Relaxed surfaces of VMo2N5 (Cmcm)

Miller indices refer to the conventional cell with roughly a = 3.6 Å, b = 10.0 Å, c = 10.2 Å. A slab's termination, or an adsorbate's site, needn't be the most stable one. Unless it was free, the lattice is the bulk crystal's, which may come from another functional.

A (001) slab (16 Mo, 40 N and 8 V atoms), relaxed in r2SCAN+rVV10 with the first 36 atoms held:
64
Lattice="3.6851 0 0 0 10.0427 0 0 0 34.2496" pbc="T T F"
V 0 2.079 12.207
N 1.843 2.607 12.207
V 1.843 7.1 12.207
N 0 7.628 12.207
N 0 0.516 13.404
N 1.843 5.537 13.404
N 0 3.177 13.945
N 1.843 8.198 13.945
Mo 1.843 3.8 14.072
Mo 0 8.821 14.072
Mo 0 1.222 15.26
Mo 1.843 6.243 15.26
N 1.843 1.844 15.387
N 0 6.866 15.387
N 1.843 4.505 15.928
N 0 9.527 15.928
N 0 2.415 17.125
V 1.843 2.943 17.125
N 1.843 7.436 17.125
V 0 7.964 17.125
N 1.843 4.505 18.322
N 0 9.527 18.322
N 1.843 1.844 18.862
N 0 6.866 18.862
Mo 0 1.222 18.989
Mo 1.843 6.243 18.989
Mo 1.843 3.8 20.178
Mo 0 8.821 20.178
N 0 3.177 20.305
N 1.843 8.198 20.305
N 0 0.516 20.845
N 1.843 5.537 20.845
V 0 2.079 22.042
N 1.843 2.607 22.042
V 1.843 7.1 22.042
N 0 7.628 22.042
N 1.843 7.539 7.267
V 0 7.937 7.68
N 0 9.579 8.361
N 1.843 4.587 8.483
Mo 1.843 6.3 8.932
N 1.843 1.74 8.984
N 0 6.88 9.242
Mo 0 1.248 9.306
Mo 1.843 3.831 10.275
Mo 0 8.795 10.261
N 0 3.165 10.437
N 1.843 8.196 10.518
N 1.843 5.486 10.942
N 0 0.533 11.067
N 1.843 5.555 23.182
N 0 0.465 23.308
N 0 3.174 23.731
N 1.843 8.186 23.812
Mo 1.843 3.774 23.989
Mo 0 8.852 23.975
Mo 1.843 6.269 24.944
N 1.843 1.859 25.008
Mo 0 1.278 25.317
N 0 6.762 25.266
N 0 9.608 25.767
N 1.843 4.558 25.889
V 1.843 2.915 26.569
N 0 2.517 26.983

A (001) slab (8 Mo, 20 N and 4 V atoms), relaxed in r2SCAN+rVV10 with the first 16 atoms held:
32
Lattice="3.6851 0 0 1.8426 5.0213 0 0 0 33.0528" pbc="T T F"
V 3.685 2.079 12.207
N 1.843 2.607 12.207
N 3.685 0.516 13.404
N 3.685 3.177 13.945
Mo 1.843 3.8 14.072
Mo 3.685 1.222 15.26
N 1.843 1.844 15.387
N 1.843 4.505 15.928
N 3.685 2.415 17.125
V 1.843 2.943 17.125
N 1.843 4.505 18.322
N 1.843 1.844 18.862
Mo 3.685 1.222 18.989
Mo 1.843 3.8 20.178
N 3.685 3.177 20.305
N 3.685 0.516 20.845
N 3.685 2.479 7.299
V 1.843 2.794 7.667
N 1.843 4.478 8.3
Mo 3.685 1.112 9.143
N 1.843 1.757 9.187
Mo 1.843 3.752 10.286
N 3.685 3.165 10.462
N 3.685 0.52 10.989
N 1.843 2.61 21.974
V 3.685 2.164 22.092
N 3.685 0.695 23.32
N 3.685 3.44 23.686
Mo 1.843 3.897 24.382
Mo 3.685 1.706 24.869
N 1.843 2.049 25.39
N 1.843 4.901 25.788

A (023) slab (16 Mo, 40 N and 8 V atoms), relaxed in r2SCAN+rVV10 with the first 28 atoms held:
64
Lattice="3.6851 0 0 1.8426 17.9903 0 0 0 25.4926" pbc="T T F"
N 3.685 13.008 10.776
V 3.685 11.046 10.924
N 3.685 5.299 10.969
N 3.685 17.184 11.134
Mo 1.843 5.89 11.203
Mo 3.685 14.828 11.166
Mo 1.843 8.585 11.544
N 1.843 15.28 11.613
Mo 1.843 17.637 11.581
V 3.685 3.429 11.824
N 3.685 9.176 11.778
N 3.685 1.466 11.972
N 1.843 3.871 12.113
N 1.843 6.98 12.712
N 3.685 11.7 12.78
N 3.685 14.808 13.38
N 1.843 17.213 13.521
N 1.843 9.503 13.714
V 1.843 15.25 13.669
Mo 3.685 1.043 13.911
N 3.685 3.399 13.879
Mo 3.685 10.094 13.948
Mo 1.843 3.851 14.326
Mo 3.685 12.79 14.289
N 1.843 1.495 14.358
N 1.843 13.381 14.523
V 1.843 7.634 14.569
N 1.843 5.671 14.717
N 3.685 3.242 7.366
N 3.685 6.474 7.892
N 1.843 8.903 7.947
N 3.685 11.228 8.25
N 1.843 0.983 8.261
N 1.843 13.302 8.31
V 1.843 6.755 8.406
Mo 1.843 10.53 8.447
Mo 3.685 1.677 8.542
Mo 3.685 4.542 8.591
Mo 3.685 13.371 8.844
N 1.843 4.893 9.126
N 3.685 15.349 9.152
V 3.685 17.147 9.3
N 1.843 17.65 9.369
N 3.685 2.801 9.922
N 1.843 7.561 9.998
N 1.843 10.569 10.41
N 3.685 8.11 15.083
N 3.685 11.118 15.494
N 1.843 15.879 15.571
N 3.685 1.029 16.124
V 1.843 1.532 16.193
N 1.843 3.33 16.341
N 3.685 13.787 16.367
Mo 1.843 5.309 16.649
Mo 1.843 14.137 16.901
Mo 3.685 8.15 17.045
Mo 1.843 17.002 16.95
V 3.685 11.924 17.087
N 3.685 5.377 17.182
N 1.843 7.451 17.243
N 3.685 17.696 17.232
N 3.685 9.776 17.545
N 1.843 12.206 17.6
N 1.843 15.437 18.126
